Relaxed structures from a DFT study of gaseous InMe(OtBu); name: (tert-butoxo)(methyl)indium

They can include metastable forms and fragments. An ion may have rearranged or come apart. Learned potentials proposed many of the starting structures.

The neutral form of InMe(OtBu) (5 C, 12 H, 1 In and 1 O atoms, doublet), relaxed in ωB97X-D3(BJ):
19
pbc="F F F"
In -1.866 1.168 0.186
C -2.683 2.431 -1.399
H -1.832 2.843 -1.962
H -3.292 1.797 -2.062
H -3.302 3.238 -0.987
C 1.204 0.109 1.531
C 0.68 -0.566 0.256
C -0.101 -1.837 0.616
C 1.85 -0.914 -0.672
O -0.156 0.33 -0.456
H 0.366 0.357 2.205
H 1.901 -0.543 2.082
H 1.728 1.043 1.273
H -0.941 -1.592 1.29
H 0.537 -2.577 1.126
H -0.511 -2.297 -0.296
H 2.553 -1.613 -0.189
H 1.471 -1.378 -1.595
H 2.396 0.001 -0.947

The cation of InMe(OtBu) (5 C, 12 H, 1 In and 1 O atoms, charge +1, singlet), relaxed in ωB97X-D3(BJ):
19
pbc="F F F"
In -1.164 1.226 -0.92
C -2.924 2.318 -1.03
H -2.813 3.079 -1.816
H -3.749 1.634 -1.275
H -3.101 2.799 -0.058
C 1.081 0.289 1.341
C 0.882 -0.573 0.097
C -0.227 -1.603 0.305
C 2.183 -1.23 -0.351
O 0.49 0.305 -1.008
H 0.129 0.773 1.644
H 1.415 -0.314 2.198
H 1.829 1.074 1.154
H -1.172 -1.108 0.621
H 0.026 -2.316 1.103
H -0.414 -2.168 -0.62
H 2.553 -1.909 0.431
H 2.024 -1.809 -1.272
H 2.95 -0.466 -0.544

The anion of InMe(OtBu) (5 C, 12 H, 1 In and 1 O atoms, charge -1, singlet), relaxed in ωB97X-D3(BJ):
19
pbc="F F F"
In -2.078 1.192 0.552
C -2.493 2.317 -1.367
H -1.608 2.926 -1.634
H -2.649 1.591 -2.189
H -3.378 2.979 -1.313
C 1.217 0.104 1.522
C 0.586 -0.511 0.256
C -0.117 -1.831 0.639
C 1.706 -0.822 -0.758
O -0.306 0.375 -0.338
H 0.428 0.325 2.26
H 1.962 -0.566 1.99
H 1.712 1.054 1.26
H -0.916 -1.626 1.37
H 0.581 -2.569 1.075
H -0.583 -2.271 -0.258
H 2.458 -1.525 -0.354
H 1.265 -1.257 -1.67
H 2.212 0.115 -1.043
